Relaxed structures from a DFT study of C on Se's site in free-standing monolayer InSe

They can include metastable forms and reference structures, such as a clean host or a free molecule. Learned potentials proposed many of the starting structures, and made any amorphous part.

A slab (CIn72Se71, charge +1, net moment 1 μB), relaxed in r2SCAN+rVV10:
144
Lattice="24.0428 0 0 -12.0214 20.8217 0 0 0 21" pbc="T T F"
Se 2.004 5.972 7.539
Se -0.053 9.426 7.561
Se 4.06 9.429 7.561
Se -2.108 5.711 7.682
Se 6.115 5.729 7.704
Se 1.999 12.822 7.747
Se -4.034 9.259 7.822
Se 8.045 9.27 7.817
Se -2.046 12.798 7.8
Se 6.047 12.798 7.798
Se -0.023 16.253 7.845
Se 4.013 16.251 7.838
Se 7.992 2.315 7.932
Se 12.015 2.316 7.889
Se 16.023 2.314 7.883
Se 20.048 2.31 7.9
Se 10.052 5.773 7.861
Se 14.029 5.781 7.878
Se 18.006 5.768 7.861
Se 12.038 9.258 7.865
Se 16.02 9.255 7.866
Se -6.031 12.747 7.872
Se 14.027 12.741 7.897
Se 10.039 12.752 7.862
Se -8.03 16.226 7.944
Se -4.045 16.247 7.901
Se 8.039 16.242 7.888
Se 12.034 16.231 7.936
Se -2.041 19.697 7.915
Se 1.993 19.691 7.879
Se 6.03 19.693 7.902
Se 10.057 19.722 7.938
Se -10.016 19.71 7.987
Se -6.077 19.736 7.994
Se 0.028 2.378 8.153
Se 3.93 2.392 8.166
In -0.125 7.084 8.694
In 4.111 7.094 8.705
In 2.001 10.457 8.892
In 1.958 3.847 9.019
In -2.017 10.466 9.023
In 6.024 10.47 9.022
In 12.039 6.95 9.15
In 16.027 6.945 9.15
In 20.033 6.932 9.073
In 8.04 6.952 9.074
In 10.039 10.433 9.121
In 18.02 10.422 9.128
In -4.032 13.913 9.14
In -0.017 13.92 9.07
In 4.015 13.922 9.066
In 8.037 13.916 9.132
In 1.999 17.371 9.133
In 8.001 0.012 9.232
In 12.015 0.008 9.171
In 16.026 0.006 9.164
In 20.045 0.014 9.207
In 6.057 3.546 9.203
In 10.029 3.477 9.167
In 14.026 3.472 9.162
In 18.029 3.461 9.156
In 14.031 10.418 9.156
In -8.019 13.89 9.185
In 12.027 13.896 9.176
In -10.022 17.373 9.239
In -6.031 17.38 9.217
In -2.017 17.372 9.167
In 6.013 17.372 9.155
In 10.023 17.393 9.196
In 21.942 3.553 9.258
In -8.065 20.814 9.348
In 12.031 20.775 9.352
Se 2.041 5.141 11.463
In -0.202 6.934 11.459
In 4.237 6.987 11.469
In 2.001 10.369 11.678
In -1.966 10.364 11.814
In 5.982 10.384 11.815
In 3.998 13.864 11.849
In 18.067 3.444 11.943
In 14.035 3.463 11.948
In -3.963 6.879 11.872
In 8.03 6.937 11.87
In 12.033 6.94 11.935
In 16.049 6.932 11.935
In -5.997 10.389 11.913
In 10.025 10.411 11.906
In 14.035 10.399 11.943
In -3.993 13.841 11.925
In 0.001 13.86 11.853
In 8.003 13.853 11.916
In 2 17.337 11.919
In 5.996 17.332 11.94
In 3.999 20.812 11.949
In -1.864 3.342 12.038
In 6.015 3.495 11.983
In 10.021 3.462 11.954
In 12.018 13.865 11.962
In 16.033 13.861 11.971
In -5.998 17.305 12.002
In -1.999 17.333 11.953
In 9.997 17.332 11.983
In 14.004 17.345 12.03
In -4.007 20.806 12.014
In 0 20.813 11.957
In 8.004 20.804 11.997
In 23.961 0.018 12.14
In -8.02 20.698 12.128
C -0.163 2.129 12.676
In 1.767 2.925 12.864
Se 0.086 9.085 12.961
Se 3.932 9.115 12.978
Se -1.853 5.78 13.112
Se 5.916 5.858 13.127
Se -3.947 9.212 13.117
Se 7.975 9.249 13.123
Se -1.961 12.644 13.138
Se 2.001 12.618 13.057
Se 5.969 12.66 13.134
Se 12.021 2.312 13.229
Se 16.043 2.31 13.219
Se 9.994 5.795 13.197
Se 14.036 5.784 13.214
Se 18.083 5.778 13.188
Se 16.051 9.243 13.21
Se 12.011 9.251 13.206
Se -5.987 12.689 13.214
Se 9.997 12.701 13.21
Se 14.023 12.704 13.234
Se -3.978 16.138 13.235
Se 0.011 16.141 13.186
Se 3.987 16.141 13.183
Se 7.981 16.146 13.219
Se 1.998 19.64 13.219
Se 5.983 19.638 13.233
Se 8.001 2.329 13.26
Se 20.061 2.308 13.253
Se -8.015 16.168 13.269
Se 11.996 16.165 13.263
Se -5.966 19.603 13.33
Se -1.99 19.644 13.25
Se 9.948 19.604 13.326
Se -10.065 19.637 13.378
Se 4.139 2.22 13.461

A slab (CIn72Se71, charge +1, net moment 1 μB), relaxed in r2SCAN+rVV10:
144
Lattice="24.0428 0 0 -12.0214 20.8217 0 0 0 21" pbc="T T F"
Se 0 2.25 7.798
Se 0 9.277 7.839
Se -8.002 16.177 7.846
Se 8.001 16.176 7.847
Se 12.022 16.172 7.828
Se -9.993 19.62 7.763
Se -5.985 19.647 7.822
Se 5.983 19.646 7.822
Se 9.992 19.621 7.765
Se 8.027 2.307 7.855
Se 12.021 2.31 7.868
Se 16.014 2.307 7.854
Se -2 5.797 7.929
Se 2.002 5.797 7.931
Se 6.024 5.79 7.857
Se 10.021 5.78 7.873
Se 14.021 5.78 7.872
Se 18.019 5.79 7.855
Se 12.021 9.25 7.869
Se -4.005 9.258 7.868
Se 4.004 9.257 7.87
Se 8.013 9.253 7.872
Se 16.028 9.254 7.87
Se -6.007 12.716 7.863
Se -2.002 12.723 7.869
Se 2.002 12.722 7.87
Se 6.006 12.716 7.865
Se 10.014 12.715 7.858
Se 14.028 12.715 7.858
Se -3.997 16.184 7.855
Se 0 16.191 7.864
Se 3.996 16.183 7.856
Se -2 19.66 7.864
Se 1.998 19.66 7.864
Se 4.022 2.296 7.955
Se 20.02 2.296 7.953
In -1.962 3.441 9.059
In 1.96 3.441 9.061
In 6.069 3.492 9.142
In 10.026 3.468 9.148
In 14.016 3.468 9.147
In 17.972 3.492 9.14
In 8.03 6.948 9.148
In 12.021 6.943 9.15
In 16.013 6.948 9.146
In 4.054 6.963 9.149
In 19.99 6.963 9.147
In -2.003 10.42 9.146
In 2.001 10.419 9.147
In 6.015 10.414 9.15
In 10.021 10.411 9.145
In 14.021 10.411 9.145
In 18.026 10.414 9.148
In -4.009 13.879 9.142
In 0 13.884 9.147
In 4.008 13.878 9.143
In 8.013 13.871 9.137
In 12.021 13.87 9.127
In 16.029 13.871 9.135
In -6.001 17.338 9.121
In -2.002 17.345 9.141
In 2.001 17.345 9.141
In 6 17.337 9.122
In 10.017 17.328 9.096
In 14.026 17.329 9.096
In -8.009 20.723 9.103
In 8.006 20.723 9.102
In 12.022 20.702 9.054
In -4.005 20.811 9.133
In -0.001 20.817 9.145
In 4.003 20.811 9.132
In 0 7.017 9.159
In 0 0.14 11.837
In 6.043 3.5 11.921
In 10.019 3.468 11.936
In 14.023 3.468 11.935
In 17.999 3.5 11.918
In 4.045 6.946 11.929
In 12.021 6.944 11.936
In 20 6.947 11.927
In 0 7 11.926
In 8.029 6.95 11.936
In 16.014 6.951 11.933
In -6.015 10.417 11.936
In -2.002 10.418 11.935
In 2.001 10.417 11.936
In 6.014 10.416 11.938
In 10.021 10.418 11.932
In 14.021 10.418 11.931
In -4.012 13.884 11.927
In 0 13.886 11.932
In 4.011 13.884 11.928
In 8.022 13.89 11.923
In 12.021 13.886 11.913
In 16.021 13.89 11.921
In -6.009 17.349 11.909
In -2.005 17.349 11.927
In 2.004 17.349 11.927
In 6.009 17.349 11.91
In 10.04 17.377 11.884
In 14.002 17.377 11.884
In -8.016 20.757 11.88
In -4.011 20.817 11.919
In -0.001 20.818 11.929
In 4.01 20.817 11.919
In 8.014 20.756 11.88
In -1.827 3.381 12.01
In 1.826 3.383 12.009
C 0 2.281 12.271
Se 3.962 2.306 13.057
Se 20.078 2.305 13.055
Se -1.992 5.746 13.119
Se 1.993 5.746 13.12
Se -10.073 19.716 13.133
Se 10.072 19.716 13.133
Se 8.003 2.306 13.206
Se 12.021 2.309 13.209
Se 16.039 2.307 13.205
Se 6.02 5.786 13.221
Se 10.019 5.781 13.211
Se 14.024 5.781 13.21
Se 18.023 5.787 13.218
Se -4.002 9.247 13.208
Se 4.001 9.247 13.209
Se -0.001 9.269 13.237
Se 8.016 9.258 13.211
Se 12.021 9.257 13.209
Se 16.026 9.259 13.21
Se -6.018 12.732 13.203
Se -2.007 12.727 13.205
Se 2.006 12.727 13.206
Se 6.017 12.733 13.204
Se 10.022 12.735 13.201
Se 14.021 12.735 13.2
Se -8.036 16.223 13.17
Se -4.015 16.199 13.199
Se 0 16.198 13.207
Se 4.014 16.198 13.2
Se 8.036 16.224 13.171
Se 12.021 16.211 13.173
Se -6.02 19.664 13.195
Se -2.011 19.666 13.2
Se 2.009 19.666 13.199
Se 6.018 19.664 13.195

A slab (CIn72Se71, charge +1, net moment 3 μB), relaxed in r2SCAN+rVV10:
144
Lattice="24.0428 0 0 -12.0214 20.8217 0 0 0 21" pbc="T T F"
Se 0.003 2.315 7.755
Se 4.044 2.299 7.901
Se 8.032 2.309 7.888
Se 12.022 2.312 7.902
Se 16.012 2.308 7.885
Se 20.001 2.299 7.898
Se -2.006 5.824 7.901
Se 2.009 5.823 7.901
Se 6.027 5.793 7.887
Se 10.024 5.783 7.901
Se 14.021 5.783 7.9
Se 18.017 5.794 7.881
Se -4.009 9.273 7.888
Se 0.002 9.291 7.863
Se 4.012 9.272 7.89
Se 8.016 9.259 7.901
Se 12.022 9.254 7.905
Se 16.028 9.26 7.9
Se -6.008 12.726 7.902
Se -2.003 12.733 7.901
Se 2.004 12.733 7.901
Se 6.01 12.725 7.902
Se 10.015 12.72 7.899
Se 14.03 12.72 7.899
Se -7.999 16.184 7.887
Se -3.998 16.19 7.899
Se 0.001 16.195 7.902
Se 4 16.189 7.898
Se 8.001 16.183 7.885
Se 12.023 16.176 7.879
Se -9.986 19.645 7.89
Se -5.978 19.648 7.862
Se 5.979 19.646 7.858
Se 9.99 19.644 7.892
Se -1.996 19.661 7.9
Se 1.996 19.661 7.899
In 0.003 0.008 9.043
In -1.995 3.466 9.038
In 1.999 3.467 9.045
In 7.959 20.786 9.147
In 12.022 0 9.181
In 6.055 3.486 9.16
In 10.027 3.473 9.18
In 14.018 3.472 9.179
In 17.989 3.488 9.155
In 12.022 6.943 9.182
In 16.014 6.95 9.173
In 0.002 7.008 9.155
In 4.043 6.97 9.162
In 8.031 6.95 9.176
In 20 6.97 9.157
In -6.015 10.418 9.179
In -2.003 10.424 9.17
In 2.005 10.424 9.171
In 6.018 10.417 9.181
In 10.021 10.41 9.181
In 14.024 10.41 9.181
In -8.011 13.874 9.178
In -4.006 13.882 9.181
In 0.001 13.886 9.182
In 4.008 13.881 9.181
In 8.014 13.874 9.178
In 12.023 13.864 9.171
In -5.998 17.345 9.168
In -1.999 17.349 9.181
In 2.001 17.349 9.18
In 6 17.344 9.166
In 10.012 17.31 9.152
In 14.032 17.311 9.152
In -7.959 20.787 9.15
In -3.995 20.817 9.169
In 3.997 20.816 9.167
In 0.004 0.139 11.926
In -1.878 3.397 11.929
In 1.882 3.399 11.934
In 6.023 3.487 11.944
In 18.02 3.488 11.939
In 4.029 6.941 11.945
In 20.015 6.941 11.941
In 0.002 6.977 11.928
In 10.028 17.333 11.936
In 14.016 17.335 11.936
In -7.984 20.802 11.924
In 7.984 20.8 11.92
In 12.022 -0.001 11.965
In 10.017 3.47 11.967
In 14.028 3.47 11.966
In 8.027 6.947 11.962
In 12.022 6.941 11.968
In 16.018 6.947 11.959
In -6.009 10.41 11.967
In -2 10.413 11.958
In 2.002 10.413 11.959
In 6.011 10.409 11.968
In 10.019 10.411 11.968
In 14.025 10.411 11.967
In -8.014 13.882 11.965
In -4.007 13.881 11.966
In 0.001 13.883 11.967
In 4.008 13.881 11.965
In 8.016 13.883 11.965
In 12.023 13.867 11.957
In -2.001 17.35 11.967
In 2.003 17.35 11.966
In -6.006 17.351 11.955
In 6.008 17.351 11.954
In -4.005 20.818 11.957
In 4.007 20.818 11.954
C 0.002 2.312 12.074
Se 3.951 2.321 13.135
Se 20.094 2.322 13.127
Se -1.983 5.727 13.131
Se 1.984 5.728 13.138
Se -10.055 19.708 13.134
Se 10.058 19.71 13.129
Se 7.998 2.311 13.233
Se 12.023 2.314 13.24
Se 16.048 2.311 13.23
Se 6.012 5.783 13.231
Se 10.018 5.782 13.243
Se 14.028 5.782 13.241
Se 18.033 5.782 13.228
Se -3.996 9.239 13.232
Se 3.998 9.239 13.234
Se 0.001 9.251 13.243
Se 8.014 9.254 13.243
Se 12.022 9.254 13.243
Se 16.031 9.253 13.242
Se -6.011 12.724 13.241
Se -2.004 12.719 13.239
Se 2.005 12.72 13.239
Se 6.013 12.725 13.24
Se 10.019 12.727 13.241
Se 14.026 12.727 13.241
Se -8.023 16.211 13.228
Se -4.011 16.196 13.239
Se 0.001 16.195 13.245
Se 4.013 16.197 13.237
Se 8.024 16.212 13.228
Se 12.022 16.196 13.223
Se -6.013 19.666 13.239
Se -2.007 19.667 13.238
Se 2.009 19.667 13.237
Se 6.015 19.666 13.238

A slab (CIn72Se71, charge +2), relaxed in HSE06:
144
Lattice="24.2335 0 0 -12.1167 20.9868 0 0 0 21" pbc="T T F"
Se 0.198 2.314 7.334
Se -2.066 6.199 7.432
Se 2.13 5.961 7.484
Se 4.206 2.27 7.678
Se 0.029 9.493 7.68
In -1.793 3.749 7.844
Se 6.138 5.847 7.804
Se -4.093 9.407 7.817
Se 4.101 9.414 7.818
Se 8.168 2.313 7.905
Se 10.139 5.831 7.939
Se 18.113 5.759 7.922
Se 8.118 9.368 7.931
Se -2.026 12.906 7.878
Se 2.067 12.927 7.892
Se -6.045 19.808 7.927
Se 12.19 2.33 8.003
Se 14.142 5.813 8.008
Se 12.123 9.348 7.987
Se 16.131 9.344 7.962
Se -6.106 12.899 7.966
Se 6.116 12.91 7.984
Se 10.116 12.89 8.045
Se 14.115 12.88 8.034
Se -4.052 16.365 7.977
Se 0.038 16.381 7.972
Se -1.97 19.83 7.973
Se 16.279 2.332 8.112
Se -8.16 16.437 8.073
Se 4.112 16.409 8.05
Se 12.108 16.413 8.123
Se 2.109 19.866 8.077
Se 8.156 16.454 8.166
Se 6.166 19.934 8.168
Se -10.291 20.049 8.384
Se 10.212 20.026 8.421
In 2.218 3.643 8.713
In 0.14 7.124 8.781
In 4.089 7.04 8.971
In 20.117 7.074 9.02
In -2.01 10.541 9.038
In 6.117 3.51 9.051
In 8.105 7.015 9.149
In 2.054 10.559 9.053
In 4.134 0.08 9.187
In 10.137 3.506 9.209
In 12.113 7.011 9.237
In 16.127 7.033 9.229
In -6.081 10.55 9.177
In 6.092 10.535 9.168
In 10.106 10.518 9.243
In 14.123 10.522 9.249
In -4.04 14.021 9.196
In 0.014 14.021 9.166
In 4.069 14.031 9.231
In -2.007 17.502 9.23
In -4.018 20.982 9.188
In 12.14 0.006 9.27
Se 20.666 2.631 9.326
In 14.165 3.499 9.293
In 8.104 14.041 9.312
In 12.12 14.031 9.328
In -8.101 14.059 9.275
In -6.054 17.524 9.262
In 2.04 17.509 9.287
In 16.192 0.022 9.413
In -0.046 0.655 9.423
In 6.08 17.54 9.385
In -10.139 17.571 9.413
In 18.01 3.696 9.53
In 10.172 17.539 9.483
In 8.093 20.809 9.688
C -0.121 1.795 11.378
In 1.737 3.173 11.425
In 0.023 6.881 11.558
In 22.224 2.926 11.665
In 3.948 6.85 11.772
In 20.175 6.883 11.809
In -2.006 10.429 11.834
In 5.953 3.472 11.852
In 1.99 10.411 11.85
In 4.107 -0.001 11.978
In 10.048 3.491 12.008
In 8.037 6.967 11.95
In 12.09 6.987 12.038
In 16.155 6.989 12.042
In 6.017 10.422 11.968
In 18.198 10.448 11.978
In 10.075 10.463 12.045
In 14.131 10.478 12.05
In -0.008 13.941 11.967
In 4.01 13.924 12.029
In -4.026 13.955 11.995
In -2.026 17.465 12.03
In -4.055 20.969 11.993
In 14.115 3.482 12.103
In 8.053 13.941 12.113
In -8.063 13.97 12.078
In 12.113 13.951 12.134
In 1.994 17.448 12.086
In -6.049 17.48 12.064
In -0.03 20.974 12.068
In 6.014 17.44 12.193
In 14.116 17.407 12.197
In 4.006 20.954 12.218
In 18.125 3.494 12.31
In 10.121 17.407 12.281
In 7.976 20.835 12.47
Se -1.955 5.414 12.563
In -0.037 0.092 12.698
Se 1.857 5.506 12.794
Se 3.77 2.39 12.986
Se -0.029 9.103 12.989
Se 5.955 5.786 13.111
Se -3.968 9.186 13.102
Se 3.954 9.162 13.088
Se 7.957 2.342 13.184
Se 8.029 9.274 13.243
Se -2.01 12.707 13.181
Se 1.978 12.693 13.198
Se 12.06 2.332 13.305
Se 10.042 5.822 13.253
Se 14.135 5.838 13.299
Se 18.241 5.905 13.321
Se 12.107 9.311 13.298
Se 16.183 9.318 13.27
Se 6.009 12.73 13.284
Se -6.021 12.762 13.263
Se 10.08 12.774 13.349
Se 14.159 12.791 13.338
Se -0.031 16.247 13.281
Se -4.032 16.275 13.28
Se -6.06 19.827 13.308
Se -2.06 19.804 13.286
Se 20.294 2.31 13.365
Se 3.982 16.228 13.35
Se -8.038 16.299 13.369
Se 8.044 16.265 13.432
Se -10.018 19.835 13.37
Se 1.953 19.778 13.367
Se 16.1 2.312 13.472
Se 12.139 16.246 13.499
Se 5.924 19.713 13.593
Se 10.085 19.74 13.666

A slab (CIn72Se71, charge -1, net moment 1 μB), relaxed in r2SCAN+rVV10:
144
Lattice="24.0428 0 0 -12.0214 20.8217 0 0 0 21" pbc="T T F"
Se 4.001 2.314 7.821
Se 8.012 2.317 7.847
Se 12.022 2.317 7.849
Se 16.032 2.317 7.845
Se 20.043 2.314 7.818
Se -1.999 5.778 7.818
Se 2.001 5.779 7.818
Se 6.005 5.78 7.848
Se 14.027 5.784 7.85
Se 18.038 5.78 7.848
Se -4.008 9.25 7.846
Se 4.009 9.25 7.846
Se 0 9.25 7.842
Se 8.015 9.252 7.849
Se 16.029 9.252 7.849
Se -6.013 12.722 7.848
Se -2.004 12.724 7.842
Se 2.005 12.723 7.842
Se 6.014 12.722 7.847
Se 10.02 12.725 7.848
Se 14.024 12.725 7.849
Se -8.017 16.195 7.845
Se -4.008 16.194 7.843
Se 0 16.194 7.844
Se 4.009 16.194 7.841
Se 8.019 16.195 7.844
Se 12.022 16.201 7.845
Se -10.021 19.672 7.818
Se -6.013 19.667 7.842
Se -2.004 19.666 7.843
Se 2.004 19.666 7.842
Se 6.014 19.667 7.84
Se 10.021 19.671 7.816
Se 0.001 2.315 7.855
Se 10.017 5.784 7.851
Se 12.022 9.254 7.851
In 3.984 0.012 9.108
In 8.006 0.001 9.116
In 12.022 0 9.117
In 16.037 0.001 9.114
In 20.058 0.013 9.106
In 5.98 3.455 9.116
In 10.011 3.468 9.123
In 14.033 3.468 9.123
In 18.064 3.454 9.114
In -3.977 6.921 9.114
In 0 6.915 9.108
In 3.979 6.921 9.115
In 8.002 6.933 9.122
In 12.022 6.938 9.124
In 16.041 6.933 9.122
In -6.004 10.406 9.123
In -2 10.403 9.115
In 2.001 10.403 9.115
In 6.006 10.406 9.122
In 10.016 10.412 9.123
In 14.028 10.412 9.123
In -8.015 13.888 9.122
In -4.007 13.881 9.117
In 0.001 13.878 9.116
In 4.008 13.881 9.116
In 8.016 13.888 9.121
In 12.022 13.895 9.12
In -10.02 17.386 9.112
In -6.016 17.359 9.115
In -2.006 17.353 9.116
In 2.007 17.353 9.115
In 6.017 17.358 9.113
In 10.021 17.386 9.111
In -0.002 0.003 9.176
In -2.002 3.47 9.177
In 2.003 3.472 9.177
In 3.982 0.016 11.9
In 8.004 0.003 11.9
In 12.022 0 11.902
In 16.04 0.003 11.898
In 20.063 0.017 11.898
In 5.954 3.457 11.902
In 10.005 3.466 11.907
In 14.039 3.466 11.907
In 18.09 3.456 11.9
In -3.966 6.898 11.9
In 0 6.909 11.901
In 3.967 6.897 11.901
In 7.999 6.932 11.906
In 12.022 6.937 11.908
In 16.044 6.932 11.905
In -6 10.401 11.906
In -2 10.4 11.899
In 2.001 10.4 11.899
In 6.002 10.401 11.906
In 10.015 10.413 11.907
In 14.029 10.413 11.907
In -8.017 13.894 11.905
In -4.007 13.881 11.901
In 0.001 13.877 11.901
In 4.008 13.881 11.901
In 8.018 13.895 11.904
In 12.022 13.899 11.903
In -10.034 17.407 11.898
In -6.019 17.36 11.899
In -2.007 17.353 11.901
In 2.008 17.353 11.9
In 6.02 17.36 11.897
In 10.036 17.409 11.897
In 0.001 0.223 11.979
In -1.811 3.359 11.981
In 1.812 3.36 11.981
C 0.001 2.315 12.512
Se 3.969 2.312 13.184
Se 7.995 2.317 13.17
Se 12.022 2.315 13.175
Se 16.05 2.317 13.169
Se 20.075 2.312 13.183
Se -1.983 5.75 13.184
Se 1.984 5.751 13.184
Se 5.998 5.777 13.174
Se 10.014 5.783 13.179
Se 14.03 5.783 13.179
Se 18.046 5.776 13.172
Se -4 9.234 13.169
Se 0.001 9.245 13.167
Se 4.001 9.234 13.168
Se 8.013 9.251 13.179
Se 12.022 9.254 13.18
Se 16.032 9.251 13.179
Se -6.012 12.724 13.174
Se -2.004 12.721 13.174
Se 2.005 12.721 13.173
Se 6.013 12.724 13.173
Se 10.02 12.729 13.177
Se 14.023 12.729 13.178
Se -8.028 16.211 13.167
Se -4.011 16.196 13.173
Se 0.001 16.195 13.172
Se 4.012 16.196 13.172
Se 8.029 16.211 13.166
Se 12.022 16.21 13.17
Se -10.036 19.699 13.18
Se -6.018 19.669 13.169
Se -2.006 19.667 13.174
Se 2.007 19.667 13.173
Se 6.02 19.67 13.166
Se 10.037 19.699 13.18

A slab (CIn72Se71, charge -1, net moment 1 μB), relaxed in r2SCAN+rVV10:
144
Lattice="24.0428 0 0 -12.0214 20.8217 0 0 0 21" pbc="T T F"
Se 19.897 2.287 7.545
Se 9.926 19.557 7.547
Se -0.065 2.276 7.651
Se -1.992 5.897 7.704
Se -9.914 19.618 7.703
Se 5.94 19.623 7.728
Se 15.949 2.315 7.797
Se 18.006 5.802 7.796
Se 7.976 16.124 7.796
Se 3.969 16.15 7.843
Se 12.025 16.162 7.795
Se 1.947 19.653 7.843
Se 11.935 2.319 7.909
Se 13.977 5.785 7.868
Se 0.018 9.228 7.919
Se 11.988 9.235 7.897
Se -4.013 9.28 7.859
Se 16.012 9.258 7.858
Se 5.973 12.646 7.909
Se -6.014 12.722 7.865
Se -2.002 12.72 7.881
Se 1.993 12.671 7.927
Se 9.995 12.682 7.868
Se 14.02 12.708 7.858
Se -7.994 16.176 7.858
Se -4.01 16.198 7.881
Se -0.022 16.182 7.884
Se -6.024 19.693 7.917
Se -2.054 19.682 7.927
Se 7.866 2.33 8.032
Se 5.913 5.727 8.047
Se 9.944 5.768 7.964
Se 3.948 9.116 8.034
Se 7.964 9.197 7.964
Se 3.697 2.374 8.42
Se 1.902 5.484 8.419
In 21.897 3.474 8.81
In 11.954 20.696 8.812
In 20.032 -0.002 8.877
In 18.024 3.442 9
In 9.99 17.356 9
In 13.984 3.464 9.132
In -3.993 6.922 9.063
In 16.016 6.93 9.11
In 14.009 10.401 9.144
In 18.024 10.408 9.138
In 7.988 13.849 9.132
In -4.013 13.877 9.144
In 12.006 13.875 9.109
In 16.022 13.875 9.138
In 1.993 17.345 9.13
In 5.995 17.339 9.055
In -10.028 17.372 9.061
In 3.989 20.813 9.055
In 9.939 3.452 9.233
In 11.986 6.924 9.18
In -2 10.4 9.154
In 5.956 10.351 9.234
In 9.987 10.388 9.18
In -0.006 13.87 9.169
In 3.993 13.861 9.167
In -6.018 17.36 9.154
In -2.016 17.351 9.169
In -0.023 20.819 9.166
In -0.107 6.94 9.259
In 7.937 6.896 9.27
In 1.977 10.375 9.254
In -8.067 20.726 9.259
In -4.051 20.816 9.252
In 5.89 3.464 9.417
In 3.941 6.837 9.416
In 1.419 3.132 9.702
In 0.152 0.322 11.544
In -1.652 3.439 11.543
C 0.406 2.549 11.614
In 20.13 0.054 11.668
In 16.086 0.014 11.837
In 18.196 3.453 11.786
In 6.052 17.393 11.837
In 10.084 17.499 11.786
In 12.055 0.002 11.949
In 14.091 3.466 11.914
In -3.927 6.873 11.853
In 16.062 6.925 11.892
In -5.995 10.395 11.921
In -1.989 10.415 11.941
In 14.033 10.415 11.929
In -8.02 13.902 11.92
In -4.006 13.882 11.928
In 8.044 13.94 11.914
In 12.025 13.917 11.892
In -6 17.363 11.94
In 2.032 17.367 11.915
In -10.037 17.454 11.851
In 8.015 -0.002 12.039
In 10.038 3.455 12.017
In 12.035 6.935 11.963
In 0.006 6.969 12.042
In 2.003 10.412 12.04
In 6.009 10.436 12.018
In 10.02 10.424 11.963
In 0.008 13.889 11.955
In 4.026 13.908 11.95
In -1.993 17.354 11.954
In -7.986 20.813 12.042
In 7.998 6.931 12.06
In 6.004 3.487 12.185
In 4.019 6.926 12.185
Se 20.305 2.347 12.922
Se 10.183 19.88 12.92
Se 6.132 19.734 13.041
Se 16.165 2.327 13.097
Se -1.975 5.613 13.106
Se 18.083 5.742 13.107
Se 8.094 16.305 13.098
Se 12.012 16.258 13.107
Se -10.15 19.774 13.106
Se 12.102 2.314 13.225
Se 14.068 5.777 13.195
Se -3.991 9.194 13.158
Se 16.039 9.236 13.185
Se 12.037 9.263 13.221
Se -6.017 12.721 13.191
Se -2.01 12.735 13.215
Se 14.015 12.742 13.185
Se 2.021 12.771 13.246
Se 6.051 12.794 13.226
Se 10.034 12.765 13.195
Se -8.058 16.238 13.157
Se -4.001 16.184 13.214
Se 0.033 16.213 13.211
Se 4.067 16.251 13.172
Se -1.954 19.656 13.245
Se 2.082 19.688 13.172
Se 8.082 2.293 13.346
Se 10.054 5.785 13.275
Se -0.032 9.306 13.305
Se 4.024 9.323 13.346
Se 8.034 9.284 13.276
Se -5.982 19.611 13.305
Se 4.093 2.215 13.433
In 1.542 3.207 13.361
Se 1.962 5.911 13.436
Se 6.056 5.809 13.455
